Relaxed structures: F-43m AlP(110) on I-42d AgAlS2(101)

3 cells of AlP(110) on 2 of AgAlS2(101), with [001] along [010]; the film is strained by +4.5% and +1.4% in the plane and −1.6% along its normal. The learned potential PET-MAD placed the film on the substrate, for up to three pairs of terminations. DFT then relaxed up to 6 Å on each side of the interface, with the rest of the substrate held and the rest of the film rigid, and the same atoms of each slab alone.

The interface (16 Ag, 46 Al, 30 P and 32 S atoms), relaxed in r2SCAN+rVV10:
124
Lattice="5.7075 0 0 0 11.7561 0 0 0 51.2" pbc="T T F"
S 4.214 0.353 6.739
S 1.361 6.231 6.739
S 4.085 3.973 7.54
S 1.231 9.851 7.54
Al 3.216 1.971 7.754
Al 0.363 7.849 7.754
Al 2.831 5.673 8.289
Al 5.684 11.551 8.289
S 1.316 1.601 8.81
S 4.169 7.479 8.81
Ag 5.572 3.585 9.55
Ag 2.718 9.463 9.55
S 1.691 5.254 10.218
S 4.545 11.132 10.218
Ag 2.859 1.194 10.798
Ag 0.005 7.072 10.798
S 4.281 3.135 11.687
S 1.427 9.013 11.687
Al 2.854 4.829 12.091
Al 0 10.707 12.091
S 1.175 0.767 12.715
S 4.029 6.645 12.715
Al 0 2.583 13.339
Al 2.854 8.461 13.339
S 1.427 4.276 13.742
S 4.281 10.154 13.742
Ag 2.854 0.336 14.586
Ag 0 6.214 14.586
S 4.532 2.152 15.21
S 1.679 8.03 15.21
Ag 2.854 3.968 15.833
Ag 0 9.846 15.833
S 1.427 0.028 16.677
S 4.281 5.906 16.677
Al 0 1.722 17.081
Al 2.854 7.6 17.081
S 1.175 3.538 17.705
S 4.029 9.416 17.705
Al 0 5.353 18.328
Al 2.854 11.232 18.328
S 4.281 1.169 18.732
S 1.427 7.047 18.732
Ag 2.854 3.107 19.576
Ag 0 8.985 19.576
S 4.532 4.923 20.199
S 1.679 10.801 20.199
Ag 5.61 0.773 20.871
Ag 2.793 6.707 20.904
S 1.302 2.749 21.607
S 4.437 8.578 21.738
Al 2.992 10.309 21.954
Al 5.645 4.473 22.094
S 3.868 0.483 22.726
S 1.256 6.126 22.856
Al 2.562 2.245 23.387
Al 0.248 8.056 23.397
S 4.015 4 23.622
S 1.748 9.686 23.659
Ag 0.084 11.437 24.011
S 1.074 1.705 25.065
Ag 3.162 5.83 25.104
Ag 3.789 9.771 25.384
S 5.424 7.967 25.568
Ag 4.735 2.916 25.831
Al 1.213 8.695 27.233
Al 1.575 1.025 27.257
P 2.661 6.803 27.263
P 2.596 10.682 27.254
P 2.932 2.936 27.438
Al 1.651 4.829 27.788
P 5.624 0.89 29.052
Al 4.167 6.816 29.116
P 5.53 8.765 29.15
Al 4.115 10.708 29.08
P 5.554 4.83 29.235
Al 4.263 2.827 29.318
Al 1.312 0.878 31.03
Al 1.313 8.766 31.038
P 2.713 2.852 31.116
Al 1.36 4.85 31.111
P 2.741 6.806 31.05
P 2.746 10.712 31.054
P 5.587 0.912 32.963
Al 4.181 2.872 32.963
P 5.587 4.831 32.963
Al 4.181 6.79 32.963
P 5.587 8.75 32.963
Al 4.181 10.709 32.963
Al 1.327 0.912 34.863
P 2.733 2.872 34.863
Al 1.327 4.831 34.863
P 2.733 6.791 34.863
Al 1.327 8.75 34.863
P 2.733 10.709 34.863
P 5.587 0.912 36.763
Al 4.181 2.872 36.763
P 5.587 4.831 36.763
Al 4.181 6.79 36.763
P 5.587 8.75 36.763
Al 4.181 10.709 36.763
Al 1.327 0.912 38.663
P 2.733 2.872 38.663
Al 1.327 4.831 38.663
P 2.733 6.791 38.663
Al 1.327 8.75 38.663
P 2.733 10.709 38.663
Al 4.191 2.873 40.542
Al 4.191 6.792 40.542
Al 4.191 10.711 40.542
P 5.607 0.914 40.571
P 5.607 4.833 40.571
P 5.607 8.752 40.571
Al 1.327 0.91 42.528
P 2.725 2.87 42.46
Al 1.327 4.829 42.528
P 2.725 6.789 42.46
Al 1.327 8.748 42.528
P 2.725 10.708 42.46
Al 4.582 2.873 43.894
Al 4.582 6.792 43.894
Al 4.582 10.71 43.894
P 5.688 0.912 44.478
P 5.688 4.83 44.478
P 5.688 8.749 44.478

The strained slab of F-43m AlP(110) alone (30 Al and 30 P atoms), relaxed in r2SCAN+rVV10:
60
Lattice="5.7075 0 0 0 11.7561 0 0 0 30.72" pbc="T T F"
P 2.839 2.879 6.696
P 2.838 6.799 6.696
P 2.839 10.717 6.695
Al 1.734 0.921 7.282
Al 1.733 4.839 7.282
Al 1.732 8.759 7.282
Al 4.188 2.875 8.643
Al 4.188 6.795 8.643
Al 4.188 10.712 8.642
P 5.583 0.915 8.714
P 5.583 4.835 8.713
P 5.583 8.753 8.713
Al 1.344 0.914 10.631
P 2.76 2.873 10.601
Al 1.343 4.832 10.63
P 2.759 6.791 10.6
Al 1.343 8.75 10.63
P 2.759 10.71 10.6
P 5.591 0.907 12.509
Al 4.185 2.867 12.509
P 5.591 4.826 12.509
Al 4.185 6.786 12.509
P 5.591 8.745 12.509
Al 4.185 10.704 12.509
Al 1.331 0.907 14.409
P 2.737 2.867 14.409
Al 1.331 4.826 14.409
P 2.737 6.786 14.409
Al 1.331 8.745 14.409
P 2.737 10.704 14.409
P 5.591 0.907 16.309
Al 4.185 2.867 16.309
P 5.591 4.826 16.309
Al 4.185 6.786 16.309
P 5.591 8.745 16.309
Al 4.185 10.704 16.309
Al 1.331 0.907 18.209
P 2.737 2.867 18.209
Al 1.331 4.826 18.209
P 2.737 6.786 18.209
Al 1.331 8.745 18.209
P 2.737 10.704 18.209
P 5.611 0.909 20.118
Al 4.195 2.869 20.088
P 5.611 4.828 20.118
Al 4.195 6.787 20.088
P 5.611 8.747 20.118
Al 4.195 10.706 20.088
P 2.729 2.865 22.006
P 2.729 6.784 22.006
P 2.729 10.703 22.006
Al 1.332 0.905 22.075
Al 1.332 4.824 22.075
Al 1.332 8.743 22.075
Al 4.586 2.868 23.44
Al 4.586 6.787 23.44
Al 4.586 10.705 23.44
P 5.692 0.907 24.025
P 5.692 4.825 24.025
P 5.692 8.744 24.025

The interface (16 Ag, 46 Al, 30 P and 32 S atoms), relaxed in r2SCAN+rVV10:
124
Lattice="5.7075 0 0 0 11.7561 0 0 0 51.2" pbc="T T F"
S 2.004 2.576 6.752
S 4.857 8.454 6.752
Ag 0.199 1.154 7.229
Ag 3.052 7.032 7.229
Ag 0.299 3.887 8.01
Ag 3.152 9.765 8.01
S 4.156 0.287 8.557
S 1.302 6.165 8.557
Al 2.778 2.108 8.77
Al 5.631 7.986 8.77
S 4.008 3.885 9.496
S 1.154 9.763 9.496
Al 2.858 5.718 10.148
Al 0.005 11.596 10.148
S 1.434 1.535 10.534
S 4.288 7.413 10.534
Ag 5.686 3.453 11.371
Ag 2.833 9.331 11.371
S 1.679 5.259 12.006
S 4.532 11.137 12.006
Ag 2.854 1.197 12.63
Ag 0 7.075 12.63
S 4.281 3.135 13.473
S 1.427 9.013 13.473
Al 2.854 4.829 13.877
Al 0 10.707 13.877
S 1.175 0.767 14.501
S 4.029 6.645 14.501
Al 0 2.583 15.124
Al 2.854 8.461 15.124
S 1.427 4.276 15.528
S 4.281 10.154 15.528
Ag 2.854 0.336 16.372
Ag 0 6.214 16.372
S 4.532 2.152 16.995
S 1.679 8.03 16.995
Ag 2.854 3.968 17.619
Ag 0 9.846 17.619
S 1.427 0.028 18.463
S 4.281 5.906 18.463
Al 0 1.722 18.867
Al 2.854 7.6 18.867
S 1.175 3.538 19.49
S 4.029 9.416 19.49
Al 0 5.353 20.114
Al 2.854 11.232 20.114
S 1.438 7.046 20.509
S 4.341 1.105 20.567
Ag 2.895 3.037 21.285
Ag 0.085 9.023 21.305
S 4.478 4.891 21.926
S 1.685 10.901 22.044
Ag 3.045 6.891 22.551
Ag 5.568 0.833 22.816
S 1.42 2.789 23.347
S 4.365 8.844 23.419
Al 0.093 4.61 23.727
Al 2.828 10.361 23.901
S 1.136 6.472 24.166
S 3.974 0.378 24.84
Al 2.773 2.369 25.061
Al 5.481 7.921 25.225
S 4.486 3.81 25.38
S 1.252 9.887 25.525
Al 3.625 0.195 27.254
P 2.335 2.174 27.341
P 2.259 6.063 27.285
Al 3.88 7.748 27.258
P 2.48 9.826 27.316
Al 3.62 4.231 27.492
P 5.207 0.129 29.038
Al 0.814 2.14 29.153
P 5.237 4.129 29.201
Al 0.986 6.076 29.201
P 5.228 7.99 29.218
Al 0.892 9.915 29.156
Al 3.768 0.162 31.018
P 2.339 2.109 31.018
P 2.364 9.968 31.036
Al 3.755 4.082 31.068
P 2.377 6.042 31.119
Al 3.763 7.997 31.073
P 5.211 0.161 32.956
Al 0.909 2.12 32.955
P 5.211 4.08 32.956
Al 0.909 6.039 32.955
P 5.211 7.999 32.956
Al 0.909 9.958 32.955
Al 3.763 0.161 34.855
P 2.357 2.12 34.856
Al 3.763 4.08 34.855
P 2.357 6.039 34.856
Al 3.763 7.998 34.855
P 2.357 9.958 34.856
P 5.211 0.161 36.756
Al 0.909 2.12 36.755
P 5.211 4.08 36.756
Al 0.909 6.039 36.755
P 5.211 7.999 36.756
Al 0.909 9.958 36.755
Al 3.763 0.161 38.655
P 2.357 2.12 38.656
Al 3.763 4.08 38.655
P 2.357 6.039 38.656
Al 3.763 7.998 38.655
P 2.357 9.958 38.656
Al 0.9 2.122 40.535
Al 0.9 6.041 40.535
Al 0.9 9.96 40.535
P 5.191 0.163 40.564
P 5.191 4.082 40.564
P 5.191 8 40.564
Al 3.763 0.159 42.521
P 2.365 2.119 42.452
Al 3.763 4.078 42.521
P 2.365 6.038 42.452
Al 3.763 7.996 42.521
P 2.365 9.956 42.452
Al 0.508 2.122 43.887
Al 0.508 6.04 43.887
Al 0.508 9.959 43.887
P 5.11 0.16 44.471
P 5.11 4.079 44.471
P 5.11 7.998 44.471
